Relaxed surfaces of PtAlSi (F-43m)

Miller indices refer to the conventional cell with roughly a = 5.8 Å. A slab's termination, or an adsorbate's site, needn't be the most stable one. Unless it was free, the lattice is the bulk crystal's, which may come from another functional.

A (111) slab (5 Al, 5 Pt and 5 Si atoms), relaxed in PBEsol with the first 5 atoms held:
15
Lattice="4.096 0 0 -2.048 3.5472 0 0 0 29.2696" pbc="T T F"
Si 2.048 1.182 12.127
Al 0 2.365 13.799
Pt 2.048 1.182 14.635
Si 0 0 15.471
Al 2.048 1.182 17.143
Al 2.048 1.182 7.28
Pt 0 0 8.003
Si 0 2.365 8.772
Al 0 0 10.489
Pt 0 2.365 11.295
Pt 0 0 17.968
Si 0 2.365 18.853
Al 0 0 20.481
Pt 0 2.365 21.339
Si 2.048 1.182 21.987

A (331) slab (10 Al, 10 Pt and 10 Si atoms), relaxed in PBEsol with the first 12 atoms held:
30
Lattice="4.096 0 0 2.048 8.927 0 0 0 26.8447" pbc="T T F"
Al 2.048 2.349 11.097
Pt 4.096 0.94 11.429
Si 4.096 8.457 11.761
Al 4.096 5.638 12.426
Pt 2.048 4.229 12.758
Si 4.096 2.819 13.09
Al 0 0 13.755
Pt 4.096 7.517 14.087
Si 2.048 6.108 14.419
Al 2.048 3.289 15.083
Pt 4.096 1.879 15.416
Si 2.048 0.47 15.748
Al 2.048 1.245 7.367
Pt 2.048 8.757 7.586
Si 4.096 7.457 7.789
Al 4.095 4.687 8.397
Pt 2.048 3.28 8.773
Si 4.096 1.866 9.053
Al 2.046 7.928 9.865
Pt 4.094 6.542 10.13
Si 2.048 5.135 10.408
Al 4.095 6.598 16.421
Pt 2.047 5.185 16.701
Si 4.096 3.806 17.04
Al 4.094 0.909 17.727
Pt 4.093 8.448 18.104
Si 2.047 7.094 18.349
Al 2.047 4.35 19.072
Pt 4.095 2.861 19.26
Si 2.046 1.564 19.465

A (110) slab (8 Al, 8 Pt and 8 Si atoms), relaxed in PBEsol:
24
Lattice="4.096 0 0 0 5.7926 0 0 0 28.5559" pbc="T T F"
Al 2.048 1.423 7.136
Si 2.048 4.416 7.188
Pt 0 5.733 7.196
Si 0 1.437 9.135
Pt 2.048 2.885 9.165
Al 0 4.313 9.204
Pt 0 0.011 11.207
Al 2.048 1.444 11.221
Si 2.048 4.36 11.215
Pt 2.048 2.912 13.242
Si 0 1.462 13.253
Al 0 4.36 13.263
Pt 0 0.016 15.314
Al 2.048 1.463 15.292
Si 2.048 4.359 15.303
Si 0 1.464 17.341
Pt 2.048 2.907 17.349
Al 0 4.341 17.334
Al 2.048 1.416 19.352
Si 2.048 4.333 19.421
Pt 0 5.781 19.391
Si 0 1.519 21.368
Pt 2.048 2.837 21.36
Al 0 4.319 21.42
